Relaxed structures from a DFT study of the fcc Ir(111) / D023 Al3Zr(114) junction

They can include metastable forms and reference structures, such as a clean host or a free molecule. Learned potentials proposed many of the starting structures, and made any amorphous part.

The stack (Al90Ir140Zr30), relaxed in r2SCAN under constraints:
260
Lattice="10.7809 0 0 4.2867 16.4267 0 0 0 34" pbc="T T F"
Ir 2.69 1.575 6.5
Ir 5.385 1.575 6.5
Ir 8.08 1.575 6.5
Ir 10.775 1.575 6.5
Ir 1.377 3.922 6.5
Ir 4.072 3.922 6.5
Ir 6.767 3.922 6.5
Ir 9.463 3.922 6.5
Ir 2.759 6.269 6.5
Ir 5.455 6.269 6.5
Ir 8.15 6.269 6.5
Ir 10.845 6.269 6.5
Ir 4.142 8.615 6.5
Ir 6.837 8.615 6.5
Ir 9.532 8.615 6.5
Ir 12.228 8.615 6.5
Ir 5.524 10.962 6.5
Ir 8.22 10.962 6.5
Ir 10.915 10.962 6.5
Ir 13.61 10.962 6.5
Ir 4.212 13.309 6.5
Ir 6.907 13.309 6.5
Ir 9.602 13.309 6.5
Ir 12.297 13.309 6.5
Ir 5.594 15.655 6.5
Ir 8.289 15.655 6.5
Ir 10.984 15.655 6.5
Ir 13.68 15.655 6.5
Ir 1.336 0.791 8.727
Ir 4.031 0.791 8.727
Ir 6.727 0.791 8.727
Ir 9.422 0.791 8.727
Ir 2.719 3.137 8.727
Ir 5.414 3.137 8.727
Ir 8.109 3.137 8.727
Ir 10.804 3.137 8.727
Ir 4.101 5.484 8.727
Ir 6.796 5.484 8.727
Ir 9.492 5.484 8.727
Ir 12.187 5.484 8.727
Ir 2.788 7.831 8.727
Ir 5.484 7.831 8.727
Ir 8.179 7.831 8.727
Ir 10.874 7.831 8.727
Ir 4.171 10.177 8.727
Ir 6.866 10.177 8.727
Ir 9.561 10.177 8.727
Ir 12.257 10.177 8.727
Ir 5.553 12.524 8.727
Ir 8.249 12.524 8.727
Ir 10.944 12.524 8.727
Ir 13.639 12.524 8.727
Ir 4.241 14.871 8.727
Ir 6.936 14.871 8.727
Ir 9.631 14.871 8.727
Ir 12.326 14.871 8.727
Ir 2.687 0 10.932
Ir 5.382 0.011 10.938
Ir 8.073 0.012 10.937
Ir 10.769 0.008 10.937
Ir 1.366 2.34 10.927
Ir 9.449 2.348 10.944
Ir 4.068 2.359 10.927
Ir 6.756 2.357 10.936
Ir 2.736 4.7 10.925
Ir 5.439 4.708 10.933
Ir 8.135 4.697 10.931
Ir 10.825 4.69 10.931
Ir 4.117 7.05 10.926
Ir 6.821 7.048 10.928
Ir 9.522 7.045 10.922
Ir 12.212 7.05 10.937
Ir 2.814 9.4 10.936
Ir 5.515 9.391 10.924
Ir 8.216 9.388 10.92
Ir 10.917 9.399 10.928
Ir 4.198 11.741 10.937
Ir 6.895 11.729 10.932
Ir 9.592 11.736 10.933
Ir 12.282 11.744 10.935
Ir 5.583 14.083 10.927
Ir 8.277 14.084 10.939
Ir 10.96 14.087 10.927
Ir 13.662 14.096 10.935
Ir 2.727 1.571 13.137
Ir 1.381 3.88 13.128
Ir 4.067 3.924 13.137
Ir 10.854 6.244 13.148
Ir 8.169 6.263 13.133
Ir 4.165 8.612 13.128
Ir 6.875 8.615 13.146
Ir 9.586 8.623 13.119
Ir 8.249 10.931 13.146
Ir 4.212 13.321 13.142
Ir 6.916 13.272 13.146
Ir 12.282 13.31 13.13
Ir 5.407 1.589 13.174
Ir 8.092 1.576 13.168
Ir 10.808 1.566 13.182
Ir 6.763 3.93 13.164
Ir 9.464 3.898 13.179
Ir 2.754 6.248 13.151
Ir 5.443 6.273 13.156
Ir 12.255 8.623 13.191
Ir 5.542 10.938 13.157
Ir 10.937 10.958 13.186
Ir 13.606 10.975 13.167
Ir 9.607 13.27 13.171
Ir 5.639 15.649 13.154
Ir 11.01 15.642 13.152
Ir 8.331 15.653 13.165
Ir 13.704 15.668 13.171
Ir 12.145 5.41 15.345
Ir 6.803 5.555 15.329
Ir 8.271 7.823 15.306
Ir 5.501 12.493 15.332
Ir 13.633 12.596 15.324
Ir 6.996 14.81 15.339
Ir 1.435 0.75 15.391
Ir 6.763 0.783 15.44
Ir 9.431 0.788 15.424
Ir 2.728 3.124 15.375
Ir 5.403 3.203 15.391
Ir 9.484 5.474 15.363
Ir 2.811 7.833 15.367
Ir 5.517 7.849 15.394
Ir 10.941 7.774 15.412
Ir 9.618 10.137 15.422
Ir 4.173 10.171 15.363
Ir 8.21 12.446 15.399
Ir 9.662 14.841 15.361
Ir 4.29 14.906 15.397
Ir 12.358 14.891 15.42
Ir 4.11 0.766 15.491
Ir 8.042 3.137 15.477
Ir 10.759 3.089 15.522
Ir 4.079 5.529 15.474
Ir 6.873 10.138 15.508
Ir 12.298 10.2 15.575
Ir 10.937 12.542 15.573
Al 8.157 0.071 17.539
Al 3.031 1.598 17.507
Al 1.193 3.69 17.525
Al 3.988 4.149 17.483
Al 4.636 6.936 17.528
Al 5.404 9.7 17.518
Al 8.24 10.537 17.536
Al 9.535 16.029 17.539
Al 7.007 4.763 17.582
Al 10.276 8.486 17.649
Al 2.532 9.087 17.553
Al 11.097 11.096 17.632
Al 6.208 12.51 17.636
Al 11.831 13.775 17.627
Zr 0.268 0.815 17.709
Al 9.141 2.949 17.678
Zr 1.892 6.41 17.68
Zr 7.385 7.626 17.716
Zr 3.42 11.709 17.687
Zr 8.938 13.335 17.745
Al 14.492 14.501 17.736
Al 6.617 15.324 17.654
Zr 6.114 2.171 17.756
Al 9.781 5.72 17.802
Zr 2.709 3.158 19.92
Zr 4.126 8.61 19.918
Al 1.848 0.455 20.034
Al 4.752 1.135 20.003
Al 7.746 1.773 19.978
Al 5.494 3.856 19.956
Al 11.266 5.238 20.018
Al 6.178 6.564 19.98
Al 9.062 7.295 20.005
Al 11.937 8.01 20.007
Al 6.906 9.322 19.972
Zr 9.688 10.073 20.041
Al 12.679 10.713 20.031
Al 4.811 11.365 20.027
Al 7.638 12.098 19.985
Al 10.519 12.764 20.023
Al 13.379 13.386 20.036
Zr 5.534 14.099 19.985
Al 8.3 14.862 19.995
Zr 11.104 15.519 20.035
Al 10.548 2.492 20.058
Zr 8.289 4.564 20.093
Al 3.304 5.914 20.055
Al 14.08 16.129 20.072
Zr 3.518 -0.002 22.285
Zr 4.957 5.457 22.279
Al 11.344 9.599 22.343
Zr 6.394 10.934 22.28
Al 6.296 0.702 22.363
Zr 9.074 1.415 22.444
Al 1.267 2.079 22.396
Al 4.129 2.758 22.388
Al 7.009 3.431 22.369
Al 9.921 4.122 22.36
Al 1.982 4.807 22.394
Al 7.723 6.183 22.37
Zr 10.501 6.894 22.435
Al 2.691 7.561 22.38
Al 5.558 8.227 22.384
Al 8.442 8.92 22.364
Al 3.411 10.276 22.386
Al 9.157 11.656 22.369
Zr 11.929 12.368 22.443
Al 4.121 13.021 22.393
Al 6.985 13.712 22.405
Al 9.864 14.398 22.363
Al 12.756 15.068 22.352
Al 4.831 15.756 22.403
Al 7.832 0.285 24.729
Al 10.708 0.97 24.724
Al 2.798 1.652 24.73
Zr 5.761 2.312 24.672
Al 8.546 3.022 24.729
Al 3.513 4.393 24.728
Al 6.384 5.075 24.734
Al 9.26 5.76 24.729
Al 12.137 6.446 24.724
Al 4.227 7.127 24.73
Zr 7.189 7.788 24.672
Al 9.975 8.498 24.729
Al 4.942 9.869 24.728
Al 7.813 10.55 24.734
Al 10.689 11.236 24.729
Al 13.566 11.921 24.724
Al 5.656 12.603 24.73
Zr 8.618 13.264 24.672
Al 11.404 13.974 24.729
Al 6.371 15.344 24.728
Al 9.242 16.026 24.734
Zr 11.331 3.732 24.785
Zr 12.76 9.208 24.785
Zr 14.189 14.684 24.785
Zr 7.991 4.636 27.031
Zr 9.42 10.111 27.031
Zr 10.849 15.587 27.031
Zr 1.352 0.58 27.144
Al 4.314 1.241 27.087
Al 7.186 1.922 27.093
Al 10.062 2.608 27.088
Al 2.157 3.294 27.083
Al 5.029 3.975 27.089
Al 10.776 5.346 27.088
Zr 2.781 6.056 27.144
Al 5.743 6.716 27.087
Al 8.615 7.398 27.093
Al 11.491 8.084 27.088
Al 3.586 8.769 27.083
Al 6.458 9.451 27.089
Al 12.205 10.821 27.088
Zr 4.21 11.531 27.144
Al 7.172 12.192 27.087
Al 10.043 12.873 27.093
Al 12.92 13.559 27.088
Al 5.015 14.245 27.083
Al 7.887 14.926 27.089
Al 13.634 16.297 27.088

The stack (Al90Ir140Zr30), relaxed in r2SCAN under constraints:
260
Lattice="10.7809 0 0 4.2867 16.4267 0 0 0 34" pbc="T T F"
Ir 2.69 1.575 6.5
Ir 5.385 1.575 6.5
Ir 8.08 1.575 6.5
Ir 10.775 1.575 6.5
Ir 1.377 3.922 6.5
Ir 4.072 3.922 6.5
Ir 6.767 3.922 6.5
Ir 9.463 3.922 6.5
Ir 2.759 6.269 6.5
Ir 5.455 6.269 6.5
Ir 8.15 6.269 6.5
Ir 10.845 6.269 6.5
Ir 4.142 8.615 6.5
Ir 6.837 8.615 6.5
Ir 9.532 8.615 6.5
Ir 12.228 8.615 6.5
Ir 5.524 10.962 6.5
Ir 8.22 10.962 6.5
Ir 10.915 10.962 6.5
Ir 13.61 10.962 6.5
Ir 4.212 13.309 6.5
Ir 6.907 13.309 6.5
Ir 9.602 13.309 6.5
Ir 12.297 13.309 6.5
Ir 5.594 15.655 6.5
Ir 8.289 15.655 6.5
Ir 10.984 15.655 6.5
Ir 13.68 15.655 6.5
Ir 1.336 0.791 8.727
Ir 4.031 0.791 8.727
Ir 6.727 0.791 8.727
Ir 9.422 0.791 8.727
Ir 2.719 3.137 8.727
Ir 5.414 3.137 8.727
Ir 8.109 3.137 8.727
Ir 10.804 3.137 8.727
Ir 4.101 5.484 8.727
Ir 6.796 5.484 8.727
Ir 9.492 5.484 8.727
Ir 12.187 5.484 8.727
Ir 2.788 7.831 8.727
Ir 5.484 7.831 8.727
Ir 8.179 7.831 8.727
Ir 10.874 7.831 8.727
Ir 4.171 10.177 8.727
Ir 6.866 10.177 8.727
Ir 9.561 10.177 8.727
Ir 12.257 10.177 8.727
Ir 5.553 12.524 8.727
Ir 8.249 12.524 8.727
Ir 10.944 12.524 8.727
Ir 13.639 12.524 8.727
Ir 4.241 14.871 8.727
Ir 6.936 14.871 8.727
Ir 9.631 14.871 8.727
Ir 12.326 14.871 8.727
Ir 2.675 0.011 10.945
Ir 5.367 0.016 10.917
Ir 8.079 0.009 10.913
Ir 10.778 0.008 10.915
Ir 6.762 2.349 10.934
Ir 1.377 2.359 10.943
Ir 4.059 2.353 10.948
Ir 9.464 2.352 10.931
Ir 2.742 4.704 10.944
Ir 5.437 4.686 10.926
Ir 8.141 4.695 10.927
Ir 10.833 4.702 10.931
Ir 4.119 7.042 10.926
Ir 6.819 7.043 10.921
Ir 9.511 7.048 10.938
Ir 12.206 7.053 10.939
Ir 2.814 9.394 10.928
Ir 5.516 9.395 10.923
Ir 8.214 9.402 10.93
Ir 10.899 9.4 10.944
Ir 4.208 11.737 10.939
Ir 6.896 11.739 10.938
Ir 9.591 11.744 10.946
Ir 12.287 11.726 10.926
Ir 5.576 14.084 10.945
Ir 8.271 14.088 10.938
Ir 10.968 14.086 10.917
Ir 13.673 14.076 10.919
Ir 6.79 3.906 13.147
Ir 5.451 6.224 13.111
Ir 8.146 6.234 13.141
Ir 4.159 8.618 13.118
Ir 6.871 8.614 13.116
Ir 12.31 13.27 13.095
Ir 13.737 15.642 13.093
Ir 8.309 15.654 13.145
Ir 11.002 15.666 13.086
Ir 2.711 1.576 13.209
Ir 5.41 1.579 13.172
Ir 8.131 1.575 13.153
Ir 10.808 1.56 13.152
Ir 1.376 3.933 13.172
Ir 4.061 3.913 13.176
Ir 9.489 3.913 13.155
Ir 2.736 6.279 13.181
Ir 10.848 6.252 13.159
Ir 9.555 8.609 13.17
Ir 12.252 8.626 13.172
Ir 2.863 10.959 13.167
Ir 5.554 10.958 13.18
Ir 8.226 10.964 13.177
Ir 10.928 10.957 13.192
Ir 4.23 13.286 13.196
Ir 6.914 13.297 13.166
Ir 9.6 13.315 13.161
Ir 5.611 15.637 13.182
Ir 12.379 14.851 15.132
Ir 5.505 7.796 15.198
Ir 4.076 5.504 15.342
Ir 8.164 7.778 15.35
Ir 9.508 0.708 15.369
Ir 6.818 0.766 15.365
Ir 5.405 3.115 15.404
Ir 8.147 3.105 15.433
Ir 10.842 3.108 15.406
Ir 6.72 5.428 15.444
Ir 9.464 5.485 15.395
Ir 2.836 7.864 15.431
Ir 10.879 7.868 15.368
Ir 4.214 10.138 15.436
Ir 5.573 12.489 15.442
Ir 10.954 12.571 15.378
Ir 6.97 14.887 15.379
Ir 9.703 14.951 15.37
Ir 1.354 0.758 15.463
Ir 4.088 0.819 15.492
Ir 2.709 3.166 15.498
Ir 6.915 10.117 15.502
Ir 9.575 10.162 15.455
Ir 12.271 10.194 15.524
Ir 13.607 12.498 15.501
Ir 8.272 12.57 15.473
Ir 4.246 14.791 15.637
Ir 12.156 5.552 15.65
Al 8.482 1.353 17.447
Al 5.772 0.322 17.548
Al 6.757 3.384 17.528
Al 7.73 6.183 17.492
Al 10.478 6.634 17.518
Al 5.794 10.896 17.528
Al 9.637 13.884 17.513
Al 7.224 16.315 17.493
Al 1.021 2.022 17.619
Al 8.119 8.884 17.55
Al 8.846 11.404 17.577
Al 11.982 12.066 17.612
Zr 12.371 14.943 17.638
Zr 9.612 3.975 17.684
Al 4.854 5.277 17.651
Al 2.405 7.156 17.727
Zr 5.242 8.104 17.708
Zr 10.957 9.408 17.744
Al 3.054 10.034 17.651
Al 3.917 12.986 17.654
Zr 6.723 13.56 17.739
Zr 3.982 2.553 17.806
Al 1.901 4.52 17.759
Al 4.451 15.888 17.756
Zr 7.247 1.649 19.932
Zr 8.75 7.16 19.929
Zr 10.154 12.573 19.94
Al 4.496 0.933 20.021
Al 10.213 2.298 20.009
Al 2.334 2.991 20.041
Al 5.266 3.692 20.016
Al 8.104 4.389 20.018
Al 10.979 5.036 20.048
Al 5.976 6.449 19.967
Al 11.684 7.773 20.04
Al 3.719 8.481 20.012
Al 6.619 9.18 19.975
Al 7.335 11.894 19.969
Al 13.09 13.273 20.023
Al 5.171 13.979 20.042
Al 8.09 14.631 19.959
Al 10.931 15.292 20.028
Al 13.762 16.022 20.044
Zr 1.703 0.25 20.062
Zr 3.193 5.691 20.096
Al 9.489 9.855 20.056
Al 12.374 10.535 20.057
Zr 4.537 11.203 20.063
Zr 6.473 4.823 22.285
Zr 7.876 10.299 22.287
Zr 9.31 15.759 22.285
Al 10.841 0.687 22.354
Al 2.968 1.352 22.387
Al 5.865 2.043 22.403
Al 8.716 2.727 22.388
Zr 0.914 3.383 22.445
Al 3.702 4.097 22.387
Al 9.443 5.476 22.391
Al 12.283 6.157 22.361
Al 4.419 6.846 22.373
Al 7.293 7.532 22.39
Al 10.152 8.202 22.394
Al 5.11 9.58 22.366
Al 10.855 10.952 22.402
Al 13.7 11.637 22.361
Al 5.823 12.322 22.367
Al 8.697 13 22.386
Al 11.567 13.676 22.388
Zr 3.753 14.343 22.445
Al 6.54 15.047 22.37
Al 12.275 16.424 22.395
Zr 2.338 8.864 22.452
Al 6.47 0.412 24.732
Al 1.437 1.783 24.733
Zr 4.222 2.493 24.677
Al 7.184 3.153 24.734
Al 10.056 3.835 24.728
Al 2.151 4.52 24.733
Al 5.027 5.206 24.738
Al 7.899 5.888 24.732
Al 2.866 7.258 24.733
Zr 5.651 7.968 24.677
Al 8.613 8.629 24.734
Al 11.485 9.31 24.728
Al 3.58 9.996 24.733
Al 6.456 10.682 24.738
Al 9.328 11.363 24.732
Al 4.295 12.734 24.733
Zr 7.08 13.444 24.677
Al 10.042 14.104 24.734
Al 12.914 14.786 24.728
Al 5.009 15.472 24.733
Al 7.885 16.157 24.738
Zr 9.432 1.073 24.79
Zr 10.861 6.548 24.79
Zr 12.29 12.024 24.79
Zr 1.992 0.169 27.036
Zr 3.421 5.645 27.036
Zr 4.85 11.12 27.036
Al 4.954 0.83 27.093
Al 7.825 1.511 27.087
Al 10.702 2.197 27.092
Al 2.797 2.883 27.097
Al 5.668 3.564 27.091
Zr 8.631 4.225 27.149
Al 11.416 4.935 27.092
Al 6.383 6.305 27.093
Al 9.254 6.987 27.087
Al 12.131 7.673 27.092
Al 4.226 8.358 27.097
Al 7.097 9.04 27.091
Zr 10.06 9.7 27.149
Al 12.845 10.41 27.092
Al 7.812 11.781 27.093
Al 10.683 12.463 27.087
Al 13.559 13.148 27.092
Al 5.655 13.834 27.097
Al 8.526 14.515 27.091
Zr 11.488 15.176 27.149
Al 14.274 15.886 27.092

The stack (Al90Ir140Zr30), relaxed in r2SCAN under constraints:
260
Lattice="10.7809 0 0 4.2867 16.4267 0 0 0 34" pbc="T T F"
Ir 2.69 1.575 6.5
Ir 5.385 1.575 6.5
Ir 8.08 1.575 6.5
Ir 10.775 1.575 6.5
Ir 1.377 3.922 6.5
Ir 4.072 3.922 6.5
Ir 6.767 3.922 6.5
Ir 9.463 3.922 6.5
Ir 2.759 6.269 6.5
Ir 5.455 6.269 6.5
Ir 8.15 6.269 6.5
Ir 10.845 6.269 6.5
Ir 4.142 8.615 6.5
Ir 6.837 8.615 6.5
Ir 9.532 8.615 6.5
Ir 12.228 8.615 6.5
Ir 5.524 10.962 6.5
Ir 8.22 10.962 6.5
Ir 10.915 10.962 6.5
Ir 13.61 10.962 6.5
Ir 4.212 13.309 6.5
Ir 6.907 13.309 6.5
Ir 9.602 13.309 6.5
Ir 12.297 13.309 6.5
Ir 5.594 15.655 6.5
Ir 8.289 15.655 6.5
Ir 10.984 15.655 6.5
Ir 13.68 15.655 6.5
Ir 1.336 0.791 8.727
Ir 4.031 0.791 8.727
Ir 6.727 0.791 8.727
Ir 9.422 0.791 8.727
Ir 2.719 3.137 8.727
Ir 5.414 3.137 8.727
Ir 8.109 3.137 8.727
Ir 10.804 3.137 8.727
Ir 4.101 5.484 8.727
Ir 6.796 5.484 8.727
Ir 9.492 5.484 8.727
Ir 12.187 5.484 8.727
Ir 2.788 7.831 8.727
Ir 5.484 7.831 8.727
Ir 8.179 7.831 8.727
Ir 10.874 7.831 8.727
Ir 4.171 10.177 8.727
Ir 6.866 10.177 8.727
Ir 9.561 10.177 8.727
Ir 12.257 10.177 8.727
Ir 5.553 12.524 8.727
Ir 8.249 12.524 8.727
Ir 10.944 12.524 8.727
Ir 13.639 12.524 8.727
Ir 4.241 14.871 8.727
Ir 6.936 14.871 8.727
Ir 9.631 14.871 8.727
Ir 12.326 14.871 8.727
Ir 2.681 0.01 10.934
Ir 5.377 0.014 10.933
Ir 8.074 0.005 10.932
Ir 10.774 0.005 10.929
Ir 6.755 2.346 10.94
Ir 9.454 2.342 10.93
Ir 1.372 2.359 10.928
Ir 4.061 2.357 10.933
Ir 2.74 4.706 10.932
Ir 5.441 4.694 10.929
Ir 8.134 4.689 10.934
Ir 10.821 4.7 10.931
Ir 4.124 7.047 10.925
Ir 6.829 7.045 10.924
Ir 12.206 7.047 10.932
Ir 9.514 7.051 10.939
Ir 2.818 9.393 10.926
Ir 5.522 9.388 10.92
Ir 8.221 9.401 10.935
Ir 10.9 9.4 10.937
Ir 4.197 11.73 10.931
Ir 6.896 11.733 10.934
Ir 9.587 11.744 10.937
Ir 12.283 11.74 10.935
Ir 5.582 14.081 10.938
Ir 8.267 14.086 10.924
Ir 10.966 14.095 10.931
Ir 13.667 14.085 10.928
Ir 10.81 1.575 13.146
Ir 1.367 3.922 13.14
Ir 9.47 3.878 13.15
Ir 5.472 6.255 13.118
Ir 10.836 6.254 13.147
Ir 4.183 8.605 13.132
Ir 6.891 8.626 13.134
Ir 12.244 8.615 13.133
Ir 5.556 10.93 13.139
Ir 4.22 13.274 13.145
Ir 9.589 13.314 13.14
Ir 12.3 13.317 13.141
Ir 8.315 15.647 13.126
Ir 13.722 15.65 13.149
Ir 2.718 1.586 13.162
Ir 5.395 1.581 13.182
Ir 8.114 1.556 13.162
Ir 4.072 3.924 13.155
Ir 6.776 3.899 13.168
Ir 8.16 6.242 13.158
Ir 2.756 6.276 13.166
Ir 9.557 8.621 13.198
Ir 13.62 10.94 13.167
Ir 8.232 10.957 13.201
Ir 10.919 10.979 13.163
Ir 6.914 13.269 13.163
Ir 5.629 15.643 13.168
Ir 11.009 15.668 13.167
Ir 4.116 5.547 15.346
Ir 5.573 7.802 15.29
Ir 13.596 12.498 15.348
Ir 9.524 0.744 15.405
Ir 1.405 0.787 15.393
Ir 6.744 0.784 15.428
Ir 2.719 3.216 15.371
Ir 9.45 5.424 15.375
Ir 6.79 5.457 15.36
Ir 12.162 5.515 15.401
Ir 8.235 7.772 15.409
Ir 10.896 7.826 15.424
Ir 2.821 7.851 15.395
Ir 4.193 10.124 15.404
Ir 9.61 10.221 15.446
Ir 12.254 10.175 15.418
Ir 5.506 12.435 15.37
Ir 10.942 12.607 15.353
Ir 4.301 14.801 15.36
Ir 6.969 14.858 15.36
Ir 9.647 14.9 15.377
Ir 12.375 14.903 15.366
Ir 4.067 0.775 15.483
Ir 5.351 3.142 15.484
Ir 8.082 3.072 15.452
Ir 10.817 3.131 15.487
Ir 6.93 10.128 15.594
Ir 8.242 12.552 15.562
Al 5.521 0.057 17.545
Al 11.177 1.594 17.515
Al 9.262 3.704 17.524
Al 1.336 4.204 17.49
Al 1.917 6.917 17.485
Al 10.576 9.132 17.526
Al 2.765 9.787 17.504
Al 5.492 10.594 17.55
Al 6.803 16.096 17.486
Al 6.494 3.018 17.621
Al 8.386 11.092 17.605
Al 9.185 13.781 17.597
Zr 8.336 0.846 17.74
Zr 3.41 2.224 17.704
Al 4.333 4.844 17.677
Zr 9.899 6.46 17.739
Zr 4.635 7.708 17.68
Al 7.553 8.527 17.67
Zr 11.455 11.724 17.746
Al 3.507 12.601 17.663
Zr 6.21 13.391 17.677
Al 11.995 14.454 17.713
Al 14.749 15.352 17.686
Al 7.021 5.815 17.792
Al 10.491 4.732 19.939
Zr 2.488 5.433 19.921
Zr 3.913 10.904 19.947
Al 3.983 0.627 20.046
Al 6.763 1.338 19.974
Al 9.748 1.996 19.95
Al 1.827 2.696 19.982
Al 8.313 6.81 20.041
Al 11.209 7.467 19.99
Al 6.133 8.855 20.004
Zr 9.134 9.5 20.043
Al 11.932 10.192 20.003
Al 6.862 11.587 19.994
Al 9.745 12.252 19.978
Al 12.648 12.946 20.007
Al 4.716 13.656 20.047
Al 7.581 14.333 20.028
Al 13.312 15.686 20.012
Zr 5.346 16.422 19.951
Al 4.716 3.364 20.083
Zr 7.7 4.027 20.065
Al 5.423 6.106 20.052
Al 3.295 8.14 20.055
Zr 10.513 14.98 20.057
Zr 10.999 3.132 22.26
Zr 12.434 8.601 22.284
Al 7.475 9.954 22.341
Zr 13.865 14.084 22.293
Al 10.404 0.367 22.396
Al 2.481 1.048 22.385
Al 8.234 2.411 22.36
Al 3.193 3.787 22.388
Al 6.047 4.475 22.358
Al 8.953 5.156 22.361
Al 11.833 5.832 22.384
Al 3.909 6.508 22.396
Zr 6.882 7.182 22.437
Al 9.662 7.896 22.369
Al 4.629 9.263 22.392
Al 10.379 10.626 22.364
Al 13.268 11.311 22.4
Al 5.352 11.994 22.378
Zr 8.32 12.649 22.429
Al 11.094 13.36 22.362
Al 6.061 14.744 22.393
Al 8.899 15.424 22.352
Al 11.799 16.103 22.37
Zr 5.457 1.704 22.451
Al 5.985 0.097 24.727
Zr 8.771 0.807 24.671
Al 0.952 1.468 24.728
Al 3.823 2.149 24.722
Al 6.7 2.835 24.727
Al 9.576 3.52 24.732
Al 1.666 4.202 24.726
Al 7.414 5.573 24.727
Zr 10.199 6.283 24.671
Al 2.381 6.943 24.728
Al 5.252 7.625 24.722
Al 8.128 8.31 24.727
Al 11.005 8.996 24.732
Al 3.095 9.678 24.726
Al 8.843 11.048 24.727
Zr 11.628 11.758 24.671
Al 3.81 12.419 24.728
Al 6.681 13.1 24.722
Al 9.557 13.786 24.727
Al 12.434 14.472 24.732
Al 4.524 15.153 24.726
Zr 4.629 4.863 24.784
Zr 6.057 10.338 24.784
Zr 7.486 15.814 24.784
Zr 7.969 3.959 27.03
Zr 9.398 9.435 27.03
Zr 10.827 14.91 27.03
Al 4.469 0.511 27.086
Al 7.345 1.197 27.091
Al 10.217 1.879 27.085
Zr 2.398 2.539 27.142
Al 5.184 3.249 27.086
Al 10.931 4.62 27.087
Al 3.022 5.301 27.081
Al 5.898 5.987 27.086
Al 8.774 6.673 27.091
Al 11.646 7.354 27.085
Zr 3.827 8.015 27.142
Al 6.613 8.725 27.086
Al 12.36 10.095 27.087
Al 4.451 10.777 27.081
Al 7.327 11.463 27.086
Al 10.203 12.148 27.091
Al 13.075 12.83 27.085
Zr 5.256 13.49 27.142
Al 8.041 14.2 27.086
Al 13.789 15.571 27.087
Al 5.88 16.253 27.081
